Relaxed structures from a DFT study of interstitial H in amorphous In-Ga-Zn oxide (In:Ga:Zn = 2:1:3)

They can include metastable forms and reference structures, such as a clean host or a free molecule. Learned potentials proposed many of the starting structures, and made any amorphous part.

A periodic cell (Ga12In24O90Zn36), relaxed in r2SCAN:
162
Lattice="12.7144 0 0 0 12.7144 0 0 0 12.7144" pbc="T T T"
O 1.821 3.197 0.146
O 9.616 3.416 0.07
Zn 10.192 11.058 0.113
Zn 7.198 9.352 0.23
O 12.185 11.328 0.288
O 9.101 0.019 0.558
O 11.972 1.452 0.681
Zn 12.3 9.34 0.832
Zn 9.987 1.764 0.907
Zn 10.11 7.474 1.005
O 5.692 0.182 1.119
In 3.524 4.137 1.11
O 2.408 5.987 1.108
Zn 4.478 7.362 1.163
Ga 0.281 12.654 1.242
O 2.154 0.367 1.288
O 6.411 7.897 1.255
O 1.495 9.467 1.314
O 10.199 9.465 1.31
Zn 0.278 2.969 1.363
O 11.84 4.557 1.389
In 7.133 5.92 1.435
Ga 0.508 5.962 1.504
O 12.077 7.453 1.569
O 7.447 10.52 1.793
Zn 4.004 12.28 1.781
O 5.078 5.504 1.858
O 9.052 6.133 2.106
In 7.533 12.616 2.083
O 4.164 10.521 2.586
O 9.915 2.278 2.823
O 7.002 1.763 3.002
O 3.644 3.203 2.991
In 10.507 4.535 3.006
In 6.095 9.296 2.992
O 12.425 12.448 2.982
O 0.973 2.713 3.139
O 4.341 7.929 3.108
In 2.523 9.239 3.063
Zn 2.412 1.457 3.166
In 9.256 10.044 3.158
Zn 10.743 0.597 3.401
O 0.657 5.604 3.378
Zn 11.986 7.936 3.521
Ga 4.917 6.209 3.617
O 9.112 12.172 3.555
O 4.042 0.558 3.66
O 7.934 8.547 3.71
Zn 5.22 2.2 3.817
Ga 8.354 2.572 3.887
In 2.193 4.41 3.995
O 1.084 8.278 4.116
O 6.599 6.008 4.247
O 10.792 6.397 4.155
O 8.746 4.361 4.278
In 8.644 6.715 4.335
O 10.864 9.333 4.305
O 6.124 10.73 4.527
O 2.136 10.785 4.652
In 4.148 11.445 4.66
Zn 12.693 2.449 4.803
O 3.716 5.582 4.803
O 11.311 3.705 4.874
In 0.355 11.919 4.899
O 1.341 1.099 5.282
O 11.273 0.41 5.365
O 5.926 2.983 5.435
In 12.291 5.628 5.455
O 8.715 1.921 5.595
O 1.157 4.185 5.831
Zn 6.342 4.808 5.887
O 8.721 10.524 5.908
In 9.167 12.548 5.855
In 1.43 9 6.026
Ga 6.854 10.709 6.228
In 9.614 3.879 6.304
Zn 3.874 6.851 6.25
O 3.525 8.713 6.298
In 10.246 9.169 6.285
O 12.526 10.485 6.322
O 9.024 7.424 6.351
Zn 6.842 1.763 6.53
O 0.24 7.266 6.574
O 4.611 11.226 6.661
O 7.142 12.516 6.743
Ga 1.874 1.552 6.982
Zn 11.506 1.137 7.142
O 7.911 4.841 7.129
O 5.579 6.275 7.093
O 11.113 5.13 7.222
O 3.072 2.889 7.347
Ga 2.053 4.392 7.426
O 6.43 9.282 7.382
O 2.832 6.024 7.731
In 7.332 7.308 7.695
Ga 4.575 9.452 7.695
O 9.987 0.053 7.878
O 10.447 2.708 7.9
O 2.207 12.697 7.895
O 0.317 1.875 7.991
Ga 3.954 12.234 8.061
Zn 10.305 6.476 8.203
O 1.256 9.196 8.24
Ga 12.488 10.286 8.169
O 10.758 9.607 8.303
O 4.977 0.965 8.416
O 7.659 2.033 8.433
In 0.846 6.967 8.546
Zn 6.702 0.27 8.746
Zn 11.905 3.734 8.672
Zn 7.326 3.975 8.79
O 0.873 4.746 8.84
Ga 9.372 1.582 8.858
In 4.53 6.02 9.047
Zn 4.118 2.565 9.066
O 8.935 7.421 9.106
O 4.149 8.201 9.092
O 4.176 10.754 9.115
Zn 1.003 0.561 9.37
O 5.422 4.03 9.378
O 12.426 11.622 9.402
O 11.665 7.084 9.534
Zn 10.385 11.751 9.493
Zn 2.548 9.238 9.729
O 6.308 6.909 9.846
O 7.695 12.058 9.981
O 2.491 2.397 10.146
O 8.623 4.514 10.135
In 10.304 8.662 10.347
O 1.723 7.521 10.403
O 10.098 1.019 10.475
Zn 7.718 10.3 10.602
O 12.066 3.417 10.714
Zn 5.317 8.383 10.716
In 1.466 4.121 10.855
O 3.493 5.194 10.912
In 8.113 6.448 10.875
O 9.786 10.678 10.944
Zn 4.409 11.223 11.014
O 2.353 10.598 11.146
Zn 0.372 11.046 11.238
O 0.729 0.482 11.265
Zn 5.285 4.32 11.332
Zn 12.668 7.353 11.277
Zn 8.439 0.378 11.441
Zn 11.79 1.573 11.356
O 4.265 0.338 11.522
O 8.224 8.583 11.458
O 12.079 9.133 11.529
O 5.902 10.054 11.489
O 7.153 1.812 11.678
Zn 8.058 3.502 11.694
Zn 2.614 6.625 11.881
In 2.511 1.344 11.995
In 11.029 4.745 12.037
O 10.033 6.593 11.958
O 0.358 5.668 12.098
O 6.889 5.139 12.239
O 3.931 8.07 12.226
Ga 5.579 1.318 12.41
O 4.658 2.928 12.577
Zn 2.635 9.445 12.593

A periodic cell (Ga12HIn24O90Zn36, charge +1), relaxed in r2SCAN:
163
Lattice="12.7144 0 0 0 12.7144 0 0 0 12.7144" pbc="T T T"
O 1.741 3.2 0.12
Zn 10.122 11.011 0.116
O 12.092 11.23 0.292
O 9.113 0.031 0.585
Zn 7.78 9.156 0.614
Zn 12.603 9.281 0.636
O 11.854 1.51 0.661
Zn 5.306 11.156 0.887
O 5.829 0.265 1.022
Zn 9.889 1.858 0.98
In 3.443 4.154 1.126
O 2.279 5.939 1.145
Zn 4.641 7.4 1.118
Zn 10.095 7.448 1.118
O 1.751 9.494 1.067
Ga 12.699 12.672 1.237
O 1.882 0.356 1.285
O 9.66 9.434 1.277
Zn 0.199 3.016 1.353
O 11.717 4.584 1.395
O 6.561 7.812 1.357
H 2.391 12.255 1.427
In 7.12 5.786 1.464
Ga 0.391 5.975 1.486
O 12.053 7.596 1.541
O 7.112 10.632 1.726
O 5.044 5.489 1.821
In 7.568 0 2.144
O 9.033 6.034 2.137
O 4.272 10.512 2.468
O 9.743 2.361 2.881
In 2.564 9.284 2.936
O 6.934 1.858 2.955
O 3.577 3.333 3.039
O 12.206 12.485 2.976
O 0.929 2.765 3.116
In 10.428 4.498 3.074
O 4.345 7.916 3.058
In 6.099 9.226 3.074
Zn 2.415 1.565 3.336
O 0.477 5.692 3.371
In 9.286 10.108 3.401
Zn 10.623 0.765 3.545
Ga 4.853 6.18 3.58
Zn 12.054 7.872 3.579
O 9.061 12.2 3.588
O 7.977 8.562 3.683
Zn 5.175 2.297 3.804
In 2.074 4.567 3.947
O 3.988 0.799 3.98
O 1.168 8.307 4.045
Ga 8.059 2.679 4.108
O 6.54 5.998 4.205
O 10.723 6.426 4.178
In 8.577 6.69 4.347
O 8.699 4.411 4.427
O 10.95 9.316 4.369
O 2.151 10.887 4.38
In 4.19 11.548 4.408
O 6.191 10.79 4.465
Zn 12.694 2.546 4.828
O 3.637 5.644 4.793
In 0.358 11.955 4.797
O 11.247 3.705 4.94
O 1.264 1.151 5.273
O 6.221 3.021 5.312
O 11.217 0.35 5.42
In 12.118 5.635 5.563
O 8.669 1.884 5.685
O 1.085 4.274 5.81
O 8.755 10.479 5.819
Zn 6.363 4.866 5.921
In 9.135 12.531 5.945
In 1.455 9.013 5.969
Zn 3.87 6.902 6.235
Ga 6.855 10.683 6.176
O 8.853 7.427 6.326
In 10.209 9.004 6.308
O 0.04 10.594 6.303
In 9.556 3.824 6.389
O 3.5 8.747 6.35
O 4.511 11.228 6.448
O 0.107 7.347 6.513
Zn 6.676 1.72 6.677
O 7.14 12.429 6.855
Ga 1.858 1.584 6.957
O 5.525 6.272 7.081
Zn 11.497 1.057 7.18
O 7.89 4.853 7.23
O 3.051 2.947 7.272
O 10.998 5.112 7.348
O 6.4 9.281 7.31
Ga 2.052 4.457 7.369
O 2.781 6.106 7.718
In 7.271 7.325 7.733
Ga 4.574 9.568 7.693
Ga 4.077 12.381 7.779
O 2.308 0.077 7.921
O 10.433 2.631 7.941
O 0.301 1.867 7.976
O 9.945 12.692 7.958
O 5.103 1.162 8.093
Ga 12.568 10.362 8.107
O 1.208 9.125 8.241
O 10.863 9.601 8.205
In 0.7 6.941 8.478
O 7.635 2.009 8.559
Zn 11.926 3.666 8.639
Zn 10 5.934 8.745
Zn 6.65 0.187 8.83
Zn 7.271 3.971 8.842
O 0.849 4.738 8.779
Ga 9.346 1.524 8.89
Zn 4.087 2.601 8.998
O 4.623 11.07 8.951
In 4.445 6.118 9.071
O 8.905 7.529 9.191
O 4.197 8.407 9.186
Zn 1.076 0.649 9.392
O 5.38 4.064 9.377
O 12.426 11.669 9.366
O 11.595 6.886 9.617
Zn 10.443 11.758 9.606
O 6.276 6.905 9.732
Zn 2.449 9.071 9.757
O 8.748 4.747 10.035
O 2.426 2.393 10.066
In 10.471 8.654 10.105
O 1.695 7.352 10.342
O 7.364 12.09 10.331
O 10.056 0.931 10.517
O 12.023 3.459 10.697
Zn 7.703 10.348 10.689
Zn 4.107 11.471 10.724
In 1.415 4.147 10.8
O 3.406 5.157 10.872
In 7.979 6.611 10.93
Zn 5.393 8.501 10.875
O 9.705 10.504 10.902
O 2.271 10.579 10.956
Zn 0.396 11.087 11.196
O 0.677 0.502 11.285
Zn 11.727 1.632 11.35
Zn 5.208 4.343 11.319
Zn 12.688 7.341 11.264
O 12.14 9.15 11.399
O 4.218 0.513 11.454
Zn 8.359 0.512 11.548
O 7.379 8.702 11.475
O 7.101 1.981 11.593
Zn 8.052 3.629 11.577
Zn 2.556 6.566 11.94
In 2.461 1.419 11.969
In 10.941 4.833 12.006
O 9.866 6.721 12.014
O 4.934 10.247 11.981
O 0.247 5.681 12.142
O 6.863 5.176 12.183
O 3.991 7.816 12.157
Ga 5.56 1.421 12.377
Zn 3.099 9.588 12.469
O 4.603 2.994 12.598
O 9.591 3.408 12.647

A periodic cell (Ga12HIn24O90Zn36, charge +1), relaxed in HSE06:
163
Lattice="12.7144 0 0 0 12.7144 0 0 0 12.7144" pbc="T T T"
O 1.761 3.183 0.111
Zn 10.126 10.997 0.093
O 12.091 11.226 0.29
O 9.116 0.029 0.569
Zn 7.765 9.155 0.611
Zn 12.607 9.273 0.637
O 11.871 1.504 0.658
Zn 5.319 11.166 0.882
O 5.87 0.268 0.995
Zn 9.91 1.848 0.993
In 3.447 4.143 1.138
Zn 4.631 7.403 1.145
Zn 10.099 7.432 1.113
O 1.75 9.467 1.082
O 1.864 0.34 1.243
O 2.272 5.902 1.161
Ga 12.695 12.661 1.241
Zn 0.217 3.009 1.35
O 9.653 9.426 1.264
O 11.72 4.575 1.429
O 6.554 7.817 1.367
H 2.379 12.258 1.421
In 7.115 5.807 1.454
Ga 0.386 5.976 1.506
O 12.047 7.592 1.557
O 7.122 10.634 1.73
O 5.054 5.499 1.836
O 9.015 6.024 2.149
In 7.585 12.711 2.128
O 4.29 10.507 2.451
O 9.766 2.35 2.887
In 2.565 9.324 2.944
O 6.964 1.842 2.956
O 12.217 12.486 2.979
O 0.965 2.802 3.11
O 3.59 3.375 3.06
In 10.422 4.499 3.091
O 4.35 7.934 3.078
In 6.101 9.237 3.074
Zn 2.438 1.602 3.373
O 0.489 5.728 3.391
In 9.273 10.098 3.363
Zn 10.619 0.734 3.568
Ga 4.867 6.199 3.588
Zn 12.042 7.883 3.6
O 9.059 12.172 3.568
O 7.975 8.561 3.679
Zn 5.204 2.314 3.797
In 2.088 4.614 3.947
O 4.018 0.819 3.96
Ga 8.087 2.661 4.103
O 1.144 8.396 4.052
O 6.544 6.009 4.225
O 10.713 6.418 4.202
In 8.568 6.689 4.341
O 2.187 10.976 4.287
O 8.706 4.397 4.423
O 10.891 9.308 4.396
In 4.208 11.576 4.379
O 6.179 10.793 4.451
Zn 0.022 2.59 4.813
O 3.636 5.687 4.791
In 0.389 11.957 4.783
O 11.254 3.706 4.939
O 1.265 1.161 5.263
O 6.24 3.019 5.313
O 11.211 0.289 5.427
In 12.116 5.619 5.569
O 8.7 1.868 5.672
O 1.101 4.268 5.798
O 8.675 10.503 5.839
Zn 6.399 4.872 5.92
In 1.454 8.95 6.003
In 9.121 12.519 5.952
Ga 6.763 10.733 6.191
Zn 3.887 6.9 6.269
O 8.788 7.423 6.326
In 10.075 9.027 6.292
O 0.156 10.605 6.294
In 9.564 3.815 6.382
O 3.49 8.753 6.387
O 4.57 11.252 6.425
O 0.233 7.245 6.516
Zn 6.684 1.726 6.673
Ga 1.855 1.59 6.947
O 7.132 12.462 6.86
O 5.547 6.278 7.101
Zn 11.483 1.056 7.155
O 7.911 4.815 7.22
O 3.043 2.946 7.271
O 10.992 5.109 7.343
O 6.378 9.311 7.343
Ga 2.057 4.46 7.363
O 2.815 6.079 7.746
Ga 4.555 9.55 7.732
In 7.242 7.368 7.756
Ga 4.077 12.377 7.762
O 2.314 0.083 7.888
O 10.441 2.631 7.931
O 0.296 1.854 7.957
O 9.931 12.699 7.952
O 5.091 1.149 8.116
O 10.862 9.588 8.132
Ga 12.564 10.347 8.067
O 1.171 9.087 8.261
In 0.707 6.913 8.504
O 7.644 2.019 8.553
Zn 11.935 3.659 8.638
Zn 9.976 5.928 8.738
Zn 6.664 0.228 8.844
Zn 7.268 3.982 8.841
O 0.861 4.728 8.779
Ga 9.35 1.535 8.876
O 4.518 11.046 8.942
Zn 4.083 2.603 8.993
In 4.463 6.105 9.085
O 8.901 7.553 9.19
O 4.187 8.38 9.213
O 12.418 11.633 9.344
Zn 1.062 0.617 9.354
O 5.376 4.069 9.386
O 11.58 6.897 9.594
Zn 10.45 11.789 9.604
O 6.284 6.904 9.741
Zn 2.427 9.049 9.767
O 8.729 4.761 10.027
In 10.492 8.679 10.038
O 2.427 2.395 10.071
O 7.346 12.085 10.335
O 1.664 7.337 10.367
O 10.049 0.939 10.502
O 12.038 3.471 10.701
Zn 7.723 10.341 10.662
Zn 4.088 11.474 10.735
In 1.429 4.136 10.8
O 3.403 5.156 10.879
In 7.994 6.618 10.926
Zn 5.381 8.491 10.906
O 9.712 10.499 10.863
O 2.255 10.562 10.967
O 0.658 0.497 11.241
Zn 0.383 11.073 11.186
Zn 11.719 1.645 11.348
Zn 5.215 4.35 11.328
Zn 12.644 7.315 11.26
O 12.104 9.131 11.406
O 4.195 0.518 11.485
Zn 8.341 0.526 11.54
O 7.377 8.703 11.472
O 7.086 1.998 11.576
Zn 8.064 3.641 11.594
In 2.423 1.398 11.948
In 10.959 4.813 12.039
Zn 2.553 6.558 11.952
O 9.86 6.661 12.034
O 4.92 10.251 11.984
O 6.883 5.193 12.189
O 0.239 5.673 12.166
O 3.978 7.813 12.185
Ga 5.553 1.437 12.377
Zn 3.09 9.588 12.478
O 4.643 3.025 12.632
O 9.625 3.368 12.614

A periodic cell (Ga12HIn24O90Zn36, charge +1), relaxed in r2SCAN:
163
Lattice="12.7144 0 0 0 12.7144 0 0 0 12.7144" pbc="T T T"
O 1.736 3.252 0.116
Zn 10.16 11.021 0.133
O 12.128 11.236 0.324
O 9.078 0.018 0.6
Zn 7.773 9.163 0.616
Zn 12.6 9.287 0.648
O 11.823 1.495 0.664
Zn 9.884 1.842 0.939
Zn 5.252 11.148 0.894
O 1.766 9.279 1.035
In 3.434 4.189 1.116
Zn 4.62 7.384 1.146
Zn 10.088 7.458 1.125
O 5.655 0.301 1.201
O 2.292 5.969 1.159
Ga 0.11 12.697 1.227
O 1.884 0.514 1.27
Zn 0.184 2.999 1.329
O 9.647 9.449 1.287
O 11.72 4.592 1.396
In 7.129 5.788 1.446
O 6.555 7.811 1.362
Ga 0.397 5.989 1.489
O 12.034 7.598 1.561
O 7.074 10.65 1.699
O 5.064 5.467 1.858
O 9.029 6.048 2.158
In 7.543 12.7 2.151
O 4.293 10.448 2.491
H 4.619 0.5 2.602
Zn 2.386 1.512 2.902
O 9.806 2.322 2.865
In 2.551 9.263 2.917
O 6.938 1.857 3.021
O 3.559 3.26 3.008
O 12.261 12.451 2.964
O 0.914 2.799 3.109
In 10.477 4.529 3.087
O 4.347 7.891 3.084
In 6.103 9.21 3.073
O 0.478 5.697 3.38
In 9.296 10.101 3.414
O 4.164 0.675 3.475
Zn 10.676 0.691 3.487
Ga 4.864 6.169 3.61
Zn 12.053 7.859 3.595
O 9.062 12.2 3.585
O 7.978 8.56 3.686
Zn 5.188 2.465 3.837
Ga 8.253 2.608 3.999
In 2.058 4.521 3.952
O 1.16 8.321 4.059
O 10.717 6.418 4.215
O 6.533 5.99 4.28
O 8.707 4.373 4.392
In 8.561 6.677 4.355
O 10.945 9.301 4.387
O 2.174 10.879 4.38
In 4.187 11.469 4.417
O 6.204 10.789 4.468
Zn 0 2.505 4.813
O 3.625 5.607 4.793
In 0.401 11.974 4.798
O 11.26 3.683 4.947
O 1.36 1.145 5.237
O 11.238 0.381 5.405
O 5.959 3.014 5.482
In 12.131 5.618 5.584
O 8.623 1.893 5.676
O 1.089 4.256 5.828
O 8.757 10.492 5.822
In 9.146 12.546 5.941
Zn 6.306 4.841 5.971
In 1.454 9.008 5.982
Zn 3.847 6.89 6.232
Ga 6.859 10.7 6.188
O 8.832 7.428 6.33
O 3.514 8.757 6.344
In 10.194 8.997 6.318
O 0.058 10.61 6.298
In 9.543 3.829 6.383
O 4.523 11.294 6.439
O 0.118 7.334 6.526
Zn 6.661 1.713 6.68
O 7.15 12.442 6.867
Ga 1.851 1.588 6.952
O 5.5 6.289 7.105
Zn 11.498 1.062 7.183
O 7.874 4.842 7.225
O 3.043 2.937 7.323
O 6.395 9.3 7.322
Ga 2.051 4.45 7.39
O 10.986 5.11 7.353
O 2.77 6.107 7.724
In 7.259 7.325 7.739
Ga 4.569 9.544 7.713
Ga 4.043 12.378 7.813
O 2.275 0.072 7.919
O 10.423 2.635 7.935
O 0.297 1.883 7.968
O 9.947 12.699 7.954
Ga 12.575 10.375 8.1
O 5.079 1.135 8.16
O 1.213 9.131 8.238
O 10.87 9.603 8.2
In 0.705 6.94 8.495
O 7.627 2.006 8.582
Zn 11.917 3.668 8.647
Zn 6.647 0.198 8.845
Zn 7.26 3.972 8.847
O 0.846 4.734 8.801
Zn 10.005 5.937 8.756
Ga 9.344 1.53 8.891
O 4.543 11.029 8.953
Zn 4.069 2.579 9.053
In 4.437 6.113 9.084
O 8.908 7.532 9.194
O 4.192 8.384 9.199
Zn 1.1 0.697 9.414
O 5.372 4.052 9.395
O 12.422 11.671 9.362
O 11.592 6.891 9.625
Zn 10.455 11.765 9.607
O 6.283 6.897 9.731
Zn 2.449 9.088 9.76
O 8.737 4.731 10.043
O 2.412 2.347 10.125
In 10.471 8.667 10.102
O 7.327 12.076 10.347
O 1.689 7.374 10.353
O 10.039 0.933 10.521
O 12.005 3.459 10.707
Zn 7.709 10.34 10.694
Zn 4.094 11.494 10.739
In 1.414 4.125 10.819
O 3.397 5.157 10.877
In 7.982 6.604 10.93
Zn 5.399 8.488 10.886
O 9.704 10.521 10.911
O 2.265 10.585 10.969
Zn 0.388 11.101 11.201
O 0.643 0.491 11.28
Zn 5.197 4.34 11.328
Zn 12.682 7.354 11.277
Zn 11.72 1.627 11.36
O 12.12 9.158 11.409
O 4.224 0.529 11.474
Zn 8.356 0.482 11.541
O 7.38 8.696 11.48
Zn 8.034 3.61 11.589
O 7.109 1.94 11.737
Zn 2.552 6.584 11.94
In 10.936 4.836 12.02
O 9.854 6.717 12.028
O 4.927 10.256 11.98
In 2.42 1.364 12.071
O 6.857 5.174 12.179
O 0.243 5.698 12.157
O 4.024 7.795 12.163
Ga 5.525 1.416 12.451
Zn 3.098 9.576 12.46
O 4.628 3.02 12.643
O 9.564 3.435 12.682

A periodic cell (Ga12HIn24O90Zn36, charge +1), relaxed in HSE06:
163
Lattice="12.7144 0 0 0 12.7144 0 0 0 12.7144" pbc="T T T"
O 1.752 3.247 0.105
Zn 10.166 11.007 0.115
O 12.132 11.238 0.322
O 9.077 0.016 0.585
Zn 7.759 9.161 0.615
Zn 12.608 9.284 0.649
O 11.842 1.492 0.658
Zn 5.266 11.158 0.884
Zn 9.907 1.826 0.951
In 3.439 4.186 1.118
Zn 10.095 7.445 1.12
O 1.766 9.282 1.06
O 5.684 0.311 1.185
O 2.288 5.943 1.172
Zn 4.599 7.386 1.177
Ga 0.11 12.693 1.234
O 1.876 0.525 1.254
Zn 0.199 3 1.326
O 9.639 9.443 1.277
O 11.722 4.59 1.432
In 7.122 5.814 1.44
O 6.54 7.819 1.369
Ga 0.395 5.994 1.513
O 12.031 7.599 1.583
O 7.08 10.653 1.699
O 5.071 5.478 1.869
In 7.557 12.697 2.135
O 9.01 6.045 2.17
O 4.307 10.441 2.47
H 4.656 0.53 2.565
Zn 2.411 1.53 2.872
O 9.836 2.301 2.87
In 2.548 9.308 2.931
O 6.967 1.844 3.025
O 3.575 3.292 3.01
O 12.277 12.449 2.969
O 0.954 2.828 3.097
In 10.472 4.536 3.101
O 4.35 7.907 3.111
In 6.101 9.218 3.07
O 4.194 0.699 3.43
O 0.5 5.725 3.402
In 9.275 10.091 3.382
Zn 10.673 0.648 3.514
Ga 4.876 6.184 3.617
Zn 12.038 7.879 3.619
O 9.055 12.17 3.564
O 7.972 8.556 3.678
Zn 5.213 2.474 3.834
Ga 8.292 2.585 3.986
In 2.077 4.548 3.951
O 1.132 8.414 4.069
O 10.71 6.411 4.237
O 6.54 5.989 4.285
O 2.215 10.963 4.303
O 8.718 4.354 4.382
In 8.554 6.676 4.351
O 10.881 9.297 4.416
O 6.196 10.791 4.446
In 4.21 11.508 4.375
Zn 0.041 2.543 4.792
O 3.627 5.638 4.791
In 0.429 11.973 4.789
O 11.269 3.683 4.941
O 1.339 1.147 5.239
O 11.218 0.31 5.418
O 5.938 3.014 5.498
In 12.136 5.599 5.584
O 8.645 1.878 5.663
O 1.106 4.244 5.816
O 8.67 10.515 5.845
Zn 6.332 4.843 5.969
In 1.454 8.95 6.019
In 9.127 12.532 5.955
Ga 6.75 10.758 6.203
Zn 3.859 6.883 6.263
O 8.771 7.426 6.33
In 10.06 9.028 6.308
O 0.165 10.617 6.293
In 9.552 3.819 6.373
O 3.504 8.759 6.389
O 4.594 11.352 6.392
O 0.251 7.229 6.527
Zn 6.669 1.723 6.675
Ga 1.844 1.591 6.942
O 7.144 12.477 6.877
O 5.523 6.297 7.121
Zn 11.489 1.055 7.161
O 7.892 4.802 7.208
O 3.032 2.931 7.324
O 10.981 5.108 7.343
Ga 2.055 4.449 7.383
O 6.367 9.329 7.354
O 2.806 6.075 7.753
In 7.233 7.367 7.761
Ga 4.55 9.497 7.77
Ga 4.043 12.371 7.785
O 2.283 0.079 7.891
O 10.43 2.634 7.92
O 0.29 1.871 7.956
O 9.934 12.705 7.953
O 10.868 9.591 8.132
Ga 12.571 10.364 8.069
O 5.065 1.113 8.197
O 1.174 9.093 8.259
In 0.709 6.91 8.519
O 7.637 2.017 8.582
Zn 11.926 3.659 8.644
Zn 9.984 5.934 8.747
Zn 7.261 3.982 8.843
O 0.858 4.723 8.801
Zn 6.663 0.235 8.862
Ga 9.35 1.54 8.878
O 4.429 10.996 8.927
Zn 4.066 2.578 9.044
In 4.458 6.093 9.098
O 8.905 7.556 9.191
O 4.178 8.346 9.242
O 12.414 11.637 9.348
Zn 1.11 0.694 9.391
O 5.371 4.056 9.404
O 11.578 6.903 9.601
Zn 10.463 11.796 9.609
O 6.293 6.895 9.738
Zn 2.42 9.063 9.775
O 8.722 4.746 10.035
In 10.493 8.691 10.042
O 2.411 2.347 10.128
O 1.654 7.354 10.376
O 7.31 12.069 10.354
O 10.035 0.943 10.509
O 12.02 3.472 10.711
Zn 7.731 10.333 10.672
Zn 4.074 11.488 10.736
In 1.426 4.116 10.818
O 3.396 5.155 10.888
In 7.998 6.61 10.926
Zn 5.39 8.474 10.928
O 9.712 10.516 10.876
O 2.249 10.564 10.982
O 0.638 0.489 11.249
Zn 0.381 11.098 11.194
Zn 5.207 4.344 11.338
Zn 12.635 7.328 11.276
Zn 11.721 1.637 11.358
O 12.083 9.139 11.421
O 4.203 0.524 11.498
Zn 8.343 0.497 11.531
O 7.379 8.695 11.478
Zn 8.047 3.624 11.609
O 7.094 1.956 11.713
Zn 2.548 6.577 11.949
O 9.848 6.661 12.048
O 4.915 10.261 11.976
In 2.397 1.356 12.059
In 10.954 4.817 12.052
O 6.875 5.19 12.188
O 0.232 5.692 12.185
O 4.005 7.799 12.195
Ga 5.519 1.425 12.441
Zn 3.089 9.58 12.475
O 4.649 3.036 12.663
O 9.598 3.399 12.656

A periodic cell (Ga12HIn24O90Zn36, charge +1), relaxed in r2SCAN:
163
Lattice="12.7144 0 0 0 12.7144 0 0 0 12.7144" pbc="T T T"
O 9.54 3.475 0.025
O 1.751 3.229 0.131
Zn 10.191 11.029 0.12
O 12.158 11.236 0.333
O 9.12 0.022 0.58
Zn 7.827 9.164 0.607
Zn 12.636 9.299 0.648
O 11.811 1.537 0.672
Zn 5.31 11.134 0.857
O 5.835 0.242 0.999
Zn 9.868 1.864 0.981
O 1.819 9.241 0.992
In 3.471 4.18 1.091
Zn 4.743 7.364 1.071
Zn 10.126 7.454 1.144
Ga 0.058 0.017 1.246
O 2.316 5.958 1.159
O 9.702 9.451 1.285
O 1.86 0.477 1.357
Zn 0.214 3.002 1.363
In 7.195 5.746 1.385
O 6.648 7.782 1.36
O 11.75 4.597 1.46
Ga 0.421 5.994 1.51
O 12.072 7.618 1.572
O 7.112 10.616 1.714
O 5.132 5.453 1.814
In 7.572 12.699 2.128
O 9.053 6.027 2.172
O 4.35 10.444 2.486
In 2.661 9.173 2.847
O 9.693 2.361 2.893
H 2.101 11.757 2.892
Zn 2.447 1.519 3.001
O 6.913 1.817 2.976
O 3.584 3.318 2.976
O 4.403 7.861 3.015
O 12.114 12.495 2.952
O 0.944 2.811 3.139
In 10.407 4.471 3.086
In 6.162 9.188 3.074
O 0.564 5.819 3.414
In 9.379 10.108 3.396
Zn 10.57 0.776 3.551
Ga 4.897 6.131 3.564
Zn 12.127 7.859 3.606
O 9.031 12.178 3.606
O 8.051 8.579 3.701
O 2.072 11.264 3.738
Zn 5.149 2.313 3.795
In 2.081 4.526 3.94
O 3.945 0.841 3.985
Ga 8.018 2.667 4.13
O 1.195 8.548 4.08
O 10.74 6.428 4.2
O 6.535 6.057 4.315
In 8.579 6.673 4.343
In 4.287 11.61 4.327
O 8.684 4.398 4.447
O 11.038 9.341 4.412
O 6.194 10.723 4.514
Zn 0.002 2.538 4.828
O 3.662 5.595 4.762
In 0.248 11.969 4.765
O 11.243 3.678 4.942
O 1.177 1.107 5.326
O 6.212 3.018 5.304
O 11.153 0.312 5.449
In 12.113 5.592 5.572
O 8.63 1.873 5.711
O 1.089 4.269 5.818
O 8.823 10.449 5.842
Zn 6.366 4.849 5.943
In 9.101 12.526 5.965
In 1.477 8.85 6.085
Zn 3.899 6.812 6.229
Ga 6.969 10.58 6.164
O 8.84 7.395 6.33
O 3.53 8.661 6.301
In 10.227 8.921 6.303
O 0.366 10.657 6.308
In 9.547 3.812 6.405
O 4.156 11.184 6.351
O 0.087 7.297 6.547
Zn 6.636 1.716 6.694
O 7.087 12.352 6.826
Ga 1.8 1.559 6.976
O 5.514 6.221 7.13
Zn 11.474 1.052 7.2
O 3.007 2.913 7.313
O 7.887 4.844 7.253
O 6.379 9.24 7.275
Ga 2.035 4.434 7.395
O 11 5.093 7.367
Ga 4.555 9.564 7.635
O 2.764 6.091 7.728
In 7.269 7.28 7.742
Ga 4.018 12.382 7.7
O 2.282 0.104 8.002
O 5.078 1.141 8.03
O 0.259 1.877 8.022
O 10.396 2.622 7.963
O 9.912 12.681 7.975
O 10.951 9.599 8.132
Ga 12.641 10.407 8.076
O 1.195 9.073 8.275
In 0.685 6.891 8.535
O 7.585 1.973 8.559
Zn 11.907 3.638 8.678
Zn 6.585 0.086 8.787
Zn 7.247 3.941 8.846
O 0.844 4.712 8.819
Zn 10.005 5.906 8.777
Ga 9.299 1.509 8.898
O 4.706 11.109 8.858
Zn 4.054 2.542 9.027
In 4.436 6.105 9.092
O 8.932 7.546 9.184
O 4.199 8.427 9.154
O 5.354 4.029 9.371
O 12.441 11.672 9.361
Zn 1.12 0.741 9.472
Zn 10.482 11.798 9.627
O 6.285 6.911 9.726
O 11.586 6.879 9.655
Zn 2.455 9.05 9.769
O 8.741 4.742 10.019
In 10.518 8.698 10.048
O 2.418 2.341 10.151
O 7.371 12.08 10.308
O 1.696 7.347 10.377
O 10.044 0.948 10.526
Zn 4.133 11.49 10.647
O 12.008 3.465 10.738
Zn 7.739 10.35 10.691
In 1.427 4.111 10.842
Zn 5.425 8.512 10.836
O 3.407 5.153 10.887
In 8.003 6.624 10.921
O 9.739 10.519 10.896
O 2.301 10.592 10.923
Zn 0.42 11.104 11.2
O 0.648 0.486 11.33
Zn 5.208 4.309 11.304
Zn 12.684 7.351 11.309
O 4.212 0.519 11.421
Zn 11.717 1.63 11.375
O 12.15 9.165 11.399
Zn 8.35 0.491 11.546
O 7.41 8.706 11.474
O 7.117 1.974 11.601
Zn 8.07 3.62 11.557
O 4.952 10.263 11.922
Zn 2.578 6.586 11.963
In 2.441 1.335 12.123
In 10.955 4.83 12.074
O 6.864 5.174 12.131
O 9.845 6.686 12.07
O 4.067 7.793 12.127
O 0.245 5.696 12.188
Ga 5.56 1.404 12.354
Zn 3.14 9.583 12.415
O 4.636 2.988 12.609
